Relaxed structures from a DFT study of CHC adsorbed on Si-terminated MnP-type RhSi(011) (axes b < a < c)

They can include metastable forms and reference structures, such as a clean host or a free molecule. Learned potentials proposed many of the starting structures, and made any amorphous part.

A slab (C2HRh48Si48), relaxed in rev-vdW-DF2 with the first 48 atoms held:
99
Lattice="13.2151 0 0 -5.5688 11.9845 0 0 0 22.5" pbc="T T F"
Si 12.645 1.027 6
Si 5.431 1.414 6
Si 7.949 4.023 6
Si 0.735 4.41 6
Si 3.253 7.019 6
Si 9.255 7.406 6
Si -1.443 10.016 6
Si 4.559 10.403 6
Rh 10.353 0.718 6.726
Rh 1.421 2.201 6.726
Rh 5.657 3.714 6.726
Rh 9.94 5.197 6.726
Rh 0.961 6.71 6.726
Rh 5.244 8.194 6.726
Rh -3.735 9.707 6.726
Rh 0.548 11.19 6.726
Rh 3.475 0.243 6.992
Rh 7.711 1.756 6.992
Rh -1.221 3.239 6.992
Rh 3.015 4.752 6.992
Rh 7.298 6.235 6.992
Rh -1.681 7.748 6.992
Rh 2.602 9.231 6.992
Rh 6.838 10.744 6.992
Si 3.701 2.543 7.718
Si 9.702 2.93 7.718
Si -0.995 5.539 7.718
Si 5.006 5.926 7.718
Si 7.524 8.535 7.718
Si 0.31 8.922 7.718
Si 2.828 11.531 7.718
Si -4.386 11.918 7.718
Si 0.161 2.173 8.795
Si 6.162 2.559 8.795
Si 8.68 5.169 8.795
Si 1.466 5.556 8.795
Si 3.984 8.165 8.795
Si -3.23 8.552 8.795
Si -0.712 11.161 8.795
Si 5.289 11.548 8.795
Rh 6.848 0.35 9.521
Rh 11.084 1.863 9.521
Rh 2.152 3.346 9.521
Rh 6.388 4.859 9.521
Rh -2.544 6.343 9.521
Rh 1.692 7.856 9.521
Rh 5.975 9.339 9.521
Rh -3.004 10.852 9.521
Rh 8.44 2.921 9.734
Rh -0.468 4.391 9.734
Rh 3.745 5.922 9.741
Rh 8.048 7.387 9.729
Rh -0.95 8.912 9.734
Rh 3.351 10.385 9.73
Rh 4.24 1.422 9.761
Rh 7.581 11.921 9.75
Si 9.115 0.711 10.486
Si 1.948 1.084 10.482
Si 4.441 3.728 10.482
Si 10.453 4.077 10.478
Si -0.265 6.697 10.476
Si 5.768 7.071 10.467
Si 8.254 9.694 10.483
Si 1.06 10.071 10.473
Si 2.317 6.764 11.65
Si 5.608 0.456 11.67
Si 11.679 0.782 11.654
Si 0.963 3.418 11.683
Si 6.959 3.795 11.677
Si 9.444 6.445 11.658
Si 4.75 9.461 11.667
Si -2.388 9.759 11.659
Rh 3.034 4.555 12.232
Rh 2.447 9.143 12.246
Rh 3.299 0.127 12.252
Rh 7.692 1.583 12.269
Rh -1.373 3.151 12.256
Rh 7.151 6.157 12.251
Rh -1.674 7.556 12.262
Rh 6.841 10.564 12.266
Rh 0.689 1.137 12.487
Rh 4.962 2.606 12.513
Rh 9.226 4.154 12.486
Rh 0.328 5.61 12.485
Rh 4.538 7.149 12.46
Rh 8.838 8.614 12.498
Rh -0.152 10.137 12.49
Rh 4.131 11.629 12.507
Si 9.93 1.953 13.041
Si -1.981 5.322 13.033
Si 0.553 7.922 13.033
Si 6.53 8.322 13.044
Si 1.834 11.322 13.04
Si -4.144 10.899 13.073
Si 5.306 5.029 13.244
Si 2.608 2.125 13.326
C 3.552 3.478 14.006
C 4.822 3.776 14.518
H 5.277 3.323 15.403

A slab (C2HRh48Si48), relaxed in rev-vdW-DF2 with the first 48 atoms held:
99
Lattice="13.2151 0 0 -5.5688 11.9845 0 0 0 22.5" pbc="T T F"
Si 12.645 1.027 6
Si 5.431 1.414 6
Si 7.949 4.023 6
Si 0.735 4.41 6
Si 3.253 7.019 6
Si 9.255 7.406 6
Si -1.443 10.016 6
Si 4.559 10.403 6
Rh 10.353 0.718 6.726
Rh 1.421 2.201 6.726
Rh 5.657 3.714 6.726
Rh 9.94 5.197 6.726
Rh 0.961 6.71 6.726
Rh 5.244 8.194 6.726
Rh -3.735 9.707 6.726
Rh 0.548 11.19 6.726
Rh 3.475 0.243 6.992
Rh 7.711 1.756 6.992
Rh -1.221 3.239 6.992
Rh 3.015 4.752 6.992
Rh 7.298 6.235 6.992
Rh -1.681 7.748 6.992
Rh 2.602 9.231 6.992
Rh 6.838 10.744 6.992
Si 3.701 2.543 7.718
Si 9.702 2.93 7.718
Si -0.995 5.539 7.718
Si 5.006 5.926 7.718
Si 7.524 8.535 7.718
Si 0.31 8.922 7.718
Si 2.828 11.531 7.718
Si -4.386 11.918 7.718
Si 0.161 2.173 8.795
Si 6.162 2.559 8.795
Si 8.68 5.169 8.795
Si 1.466 5.556 8.795
Si 3.984 8.165 8.795
Si -3.23 8.552 8.795
Si -0.712 11.161 8.795
Si 5.289 11.548 8.795
Rh 6.848 0.35 9.521
Rh 11.084 1.863 9.521
Rh 2.152 3.346 9.521
Rh 6.388 4.859 9.521
Rh -2.544 6.343 9.521
Rh 1.692 7.856 9.521
Rh 5.975 9.339 9.521
Rh -3.004 10.852 9.521
Rh 4.224 1.396 9.727
Rh 8.448 2.928 9.74
Rh -0.465 4.4 9.736
Rh 3.743 5.92 9.733
Rh 8.053 7.387 9.729
Rh -0.95 8.915 9.74
Rh 3.351 10.386 9.739
Rh 7.569 11.909 9.731
Si 9.131 0.712 10.488
Si 1.932 1.083 10.474
Si 4.424 3.707 10.485
Si 10.462 4.081 10.497
Si -0.273 6.711 10.493
Si 5.757 7.076 10.476
Si 8.252 9.695 10.475
Si 1.072 10.063 10.471
Si 5.628 0.487 11.664
Si 11.702 0.802 11.662
Si 0.914 3.461 11.663
Si 7.005 3.792 11.659
Si 9.495 6.433 11.691
Si 2.263 6.799 11.68
Si 4.751 9.461 11.664
Si -2.378 9.77 11.652
Rh 3.325 0.168 12.248
Rh 7.722 1.589 12.27
Rh -1.392 3.158 12.261
Rh 3.01 4.585 12.264
Rh 7.152 6.165 12.254
Rh -1.634 7.563 12.301
Rh 2.461 9.162 12.277
Rh 6.848 10.569 12.26
Rh 0.723 1.167 12.492
Rh 5.016 2.651 12.51
Rh 9.226 4.157 12.505
Rh 0.284 5.628 12.489
Rh 4.533 7.166 12.485
Rh 8.852 8.62 12.488
Rh -0.158 10.157 12.46
Rh 4.152 11.634 12.507
Si 2.714 2.347 13.036
Si 5.244 4.962 13.034
Si 6.543 8.333 13.03
Si -4.139 10.933 13.03
Si 1.84 11.342 13.042
Si 9.954 1.949 13.083
Si -2.047 5.262 13.293
Si 0.639 8.048 13.272
C -0.493 6.906 14.077
C -1.171 5.938 14.78
H -1.013 5.654 15.826

A slab (C2HRh48Si48), relaxed in rev-vdW-DF2 with the first 48 atoms held:
99
Lattice="13.2151 0 0 -5.5688 11.9845 0 0 0 22.5" pbc="T T F"
Si 12.645 1.027 6
Si 5.431 1.414 6
Si 7.949 4.023 6
Si 0.735 4.41 6
Si 3.253 7.019 6
Si 9.255 7.406 6
Si -1.443 10.016 6
Si 4.559 10.403 6
Rh 10.353 0.718 6.726
Rh 1.421 2.201 6.726
Rh 5.657 3.714 6.726
Rh 9.94 5.197 6.726
Rh 0.961 6.71 6.726
Rh 5.244 8.194 6.726
Rh -3.735 9.707 6.726
Rh 0.548 11.19 6.726
Rh 3.475 0.243 6.992
Rh 7.711 1.756 6.992
Rh -1.221 3.239 6.992
Rh 3.015 4.752 6.992
Rh 7.298 6.235 6.992
Rh -1.681 7.748 6.992
Rh 2.602 9.231 6.992
Rh 6.838 10.744 6.992
Si 3.701 2.543 7.718
Si 9.702 2.93 7.718
Si -0.995 5.539 7.718
Si 5.006 5.926 7.718
Si 7.524 8.535 7.718
Si 0.31 8.922 7.718
Si 2.828 11.531 7.718
Si -4.386 11.918 7.718
Si 0.161 2.173 8.795
Si 6.162 2.559 8.795
Si 8.68 5.169 8.795
Si 1.466 5.556 8.795
Si 3.984 8.165 8.795
Si -3.23 8.552 8.795
Si -0.712 11.161 8.795
Si 5.289 11.548 8.795
Rh 6.848 0.35 9.521
Rh 11.084 1.863 9.521
Rh 2.152 3.346 9.521
Rh 6.388 4.859 9.521
Rh -2.544 6.343 9.521
Rh 1.692 7.856 9.521
Rh 5.975 9.339 9.521
Rh -3.004 10.852 9.521
Rh 4.22 1.395 9.735
Rh 8.448 2.94 9.748
Rh 3.747 5.916 9.73
Rh 8.05 7.388 9.731
Rh -0.949 8.917 9.738
Rh 3.353 10.39 9.737
Rh 7.567 11.913 9.73
Rh -0.472 4.386 9.778
Si 9.124 0.719 10.476
Si 1.925 1.084 10.481
Si 4.42 3.705 10.48
Si 10.477 4.076 10.48
Si -0.282 6.719 10.469
Si 5.757 7.071 10.481
Si 8.251 9.698 10.478
Si 1.058 10.075 10.488
Si 5.604 0.46 11.666
Si 11.664 0.83 11.669
Si 0.902 3.458 11.662
Si 6.983 3.763 11.662
Si 9.479 6.434 11.679
Si 2.329 6.806 11.662
Si 4.747 9.435 11.655
Si -2.384 9.807 11.661
Rh 7.697 1.548 12.248
Rh 7.157 6.146 12.246
Rh 3.303 0.18 12.274
Rh 3.004 4.585 12.26
Rh -1.688 7.608 12.278
Rh 2.446 9.163 12.27
Rh 6.832 10.578 12.25
Rh -1.39 3.174 12.376
Rh 9.224 4.108 12.433
Rh 0.698 1.174 12.495
Rh 5 2.642 12.504
Rh 0.323 5.647 12.454
Rh 4.554 7.156 12.509
Rh 8.846 8.633 12.494
Rh -0.159 10.16 12.506
Rh 4.137 11.602 12.47
Si 2.696 2.353 13.045
Si 5.238 4.947 13.04
Si 6.552 8.333 13.029
Si -4.166 10.943 13.037
Si 0.561 7.947 13.051
Si 1.828 11.334 13.068
Si 9.845 1.831 13.265
Si -1.909 5.53 13.273
C 10.614 4.058 14.022
C 10.893 2.767 14.476
H 11.554 2.511 15.309

A slab (C2HRh48Si48), relaxed in rev-vdW-DF2 with the first 48 atoms held:
99
Lattice="13.2151 0 0 -5.5688 11.9845 0 0 0 22.5" pbc="T T F"
Si 12.645 1.027 6
Si 5.431 1.414 6
Si 7.949 4.023 6
Si 0.735 4.41 6
Si 3.253 7.019 6
Si 9.255 7.406 6
Si -1.443 10.016 6
Si 4.559 10.403 6
Rh 10.353 0.718 6.726
Rh 1.421 2.201 6.726
Rh 5.657 3.714 6.726
Rh 9.94 5.197 6.726
Rh 0.961 6.71 6.726
Rh 5.244 8.194 6.726
Rh -3.735 9.707 6.726
Rh 0.548 11.19 6.726
Rh 3.475 0.243 6.992
Rh 7.711 1.756 6.992
Rh -1.221 3.239 6.992
Rh 3.015 4.752 6.992
Rh 7.298 6.235 6.992
Rh -1.681 7.748 6.992
Rh 2.602 9.231 6.992
Rh 6.838 10.744 6.992
Si 3.701 2.543 7.718
Si 9.702 2.93 7.718
Si -0.995 5.539 7.718
Si 5.006 5.926 7.718
Si 7.524 8.535 7.718
Si 0.31 8.922 7.718
Si 2.828 11.531 7.718
Si -4.386 11.918 7.718
Si 0.161 2.173 8.795
Si 6.162 2.559 8.795
Si 8.68 5.169 8.795
Si 1.466 5.556 8.795
Si 3.984 8.165 8.795
Si -3.23 8.552 8.795
Si -0.712 11.161 8.795
Si 5.289 11.548 8.795
Rh 6.848 0.35 9.521
Rh 11.084 1.863 9.521
Rh 2.152 3.346 9.521
Rh 6.388 4.859 9.521
Rh -2.544 6.343 9.521
Rh 1.692 7.856 9.521
Rh 5.975 9.339 9.521
Rh -3.004 10.852 9.521
Rh 4.224 1.394 9.728
Rh 8.441 2.918 9.734
Rh -0.472 4.392 9.73
Rh -0.953 8.912 9.734
Rh 3.355 10.382 9.734
Rh 7.567 11.914 9.74
Rh 3.757 5.928 9.75
Rh 8.062 7.413 9.76
Si 9.127 0.704 10.475
Si 1.944 1.078 10.466
Si 4.43 3.701 10.482
Si 10.451 4.078 10.472
Si -0.277 6.702 10.485
Si 5.771 7.075 10.481
Si 8.265 9.719 10.48
Si 1.06 10.068 10.477
Si 11.705 0.767 11.649
Si 5.617 0.447 11.657
Si 0.924 3.463 11.666
Si 7.001 3.762 11.658
Si 9.428 6.443 11.67
Si 2.284 6.769 11.654
Si 4.783 9.405 11.683
Si -2.437 9.782 11.676
Rh 3.324 0.159 12.248
Rh -1.38 3.146 12.244
Rh 6.853 10.541 12.228
Rh 7.714 1.557 12.26
Rh 3.014 4.566 12.264
Rh 7.118 6.113 12.251
Rh -1.704 7.569 12.267
Rh 2.446 9.138 12.254
Rh 0.711 1.151 12.458
Rh 5.011 2.616 12.495
Rh 9.236 4.139 12.489
Rh 0.304 5.63 12.505
Rh 4.509 7.124 12.486
Rh 8.78 8.594 12.511
Rh -0.17 10.14 12.485
Rh 4.147 11.597 12.483
Si 9.941 1.924 13.032
Si 2.703 2.324 13.043
Si -1.993 5.324 13.039
Si 0.534 7.939 13.04
Si 1.839 11.308 13.032
Si 5.244 4.901 13.071
Si -4.09 11.016 13.242
Si 6.428 8.109 13.328
C 7.369 9.466 14.003
C 8.64 9.764 14.516
H -4.12 9.312 15.401
